Relaxed structures: Zn0.6875Cd0.3125Se/CdSe on CdS0.8125Se0.1875(001)

Each layer is strained to the substrate's lattice, and an alloy is one quasirandom cell.

Bulk CdSe, strained in its (001) plane (CdSe), relaxed in r2SCAN+rVV10:
{"group": "I-4m2", "cell": {"a": 4.179, "c": 6.413}, "sites": [["Cd", "2a", 0, 0, 0], ["Se", "2d", 0, 0.5, 0.75]]}

A superlattice of the two layers (30 Cd, 48 Se and 18 Zn atoms), relaxed in r2SCAN:
96
Lattice="8.358 0 0 0 8.358 0 0 0 36.1494" pbc="T T T"
Cd 4.184 0.001 0.68
Zn 4.184 4.183 0.719
Zn 8.354 4.182 0.716
Zn 8.354 8.355 0.669
Se 2.087 4.182 2.066
Se 6.271 4.188 2.087
Se 6.39 8.344 2.127
Se 1.968 8.352 2.106
Zn 2.053 2.088 3.413
Zn 6.305 2.087 3.424
Zn 2.052 6.266 3.428
Zn 6.305 6.265 3.469
Se 4.172 1.982 4.684
Se 4.157 6.367 4.73
Se 0.005 2.1 4.804
Se 0.023 6.256 4.85
Zn 0.014 0.018 6.172
Zn 4.147 0.015 6.163
Zn 0.014 4.159 6.173
Cd 4.135 4.156 6.183
Se 6.26 0.002 7.471
Se 2.082 0.107 7.576
Se 6.377 4.175 7.559
Se 1.953 4.065 7.665
Zn 2.041 2.071 9.107
Cd 6.312 2.066 9.124
Cd 2.041 6.287 9.093
Cd 6.319 6.289 9.11
Se 4.065 2.189 10.516
Se 4.176 6.16 10.626
Se 0.109 2.052 10.664
Se 0.005 6.277 10.77
Cd 4.157 0.028 12.034
Zn 0.018 4.14 12.034
Zn 4.16 4.146 12.017
Zn 0.018 0.011 12.08
Se 6.266 4.149 13.36
Se 2.092 4.167 13.404
Se 1.991 0.004 13.528
Se 6.363 0.015 13.48
Zn 6.288 6.233 14.744
Zn 2.073 2.119 14.803
Zn 6.286 2.116 14.782
Zn 2.075 6.234 14.783
Se 4.186 2.1 16.098
Se 8.353 2.116 16.139
Se 8.348 6.238 16.116
Se 4.192 6.255 16.074
Cd 4.186 4.185 17.722
Cd 4.186 8.35 17.701
Cd 8.355 8.35 17.712
Cd 8.355 4.184 17.77
Se 2.106 4.184 19.345
Se 2.096 8.356 19.317
Se 6.267 8.357 19.326
Se 6.257 4.183 19.355
Cd 2.096 2.083 20.942
Cd 2.095 6.278 20.948
Cd 6.267 2.083 20.95
Cd 6.267 6.279 20.954
Se 0.005 2.091 22.553
Se 4.179 2.091 22.559
Se 0.004 6.272 22.557
Se 4.179 6.273 22.563
Cd 0.003 0.004 24.168
Cd 4.181 0.004 24.172
Cd 0.003 4.181 24.169
Cd 4.181 4.181 24.172
Se 2.092 0.004 25.778
Se 6.271 0.004 25.778
Se 2.092 4.183 25.784
Se 6.271 4.182 25.783
Cd 2.096 2.09 27.394
Cd 6.268 2.09 27.395
Cd 2.096 6.276 27.394
Cd 6.268 6.276 27.394
Se 0.003 2.078 28.997
Se 4.182 2.085 29.011
Se 0.003 6.289 28.997
Se 4.182 6.282 29.011
Cd 0.004 0.005 30.634
Cd 4.18 0.005 30.641
Cd 0.004 4.184 30.579
Cd 4.18 4.183 30.612
Se 2.075 4.183 32.201
Se 6.288 4.184 32.196
Se 2.088 0.005 32.259
Se 6.275 0.004 32.254
Cd 2.06 2.12 33.844
Cd 6.301 2.12 33.835
Cd 2.062 6.246 33.843
Cd 6.299 6.247 33.837
Se 4.185 2.218 35.406
Se 4.183 6.146 35.403
Se 8.355 2.102 35.504
Se 8.357 6.258 35.497
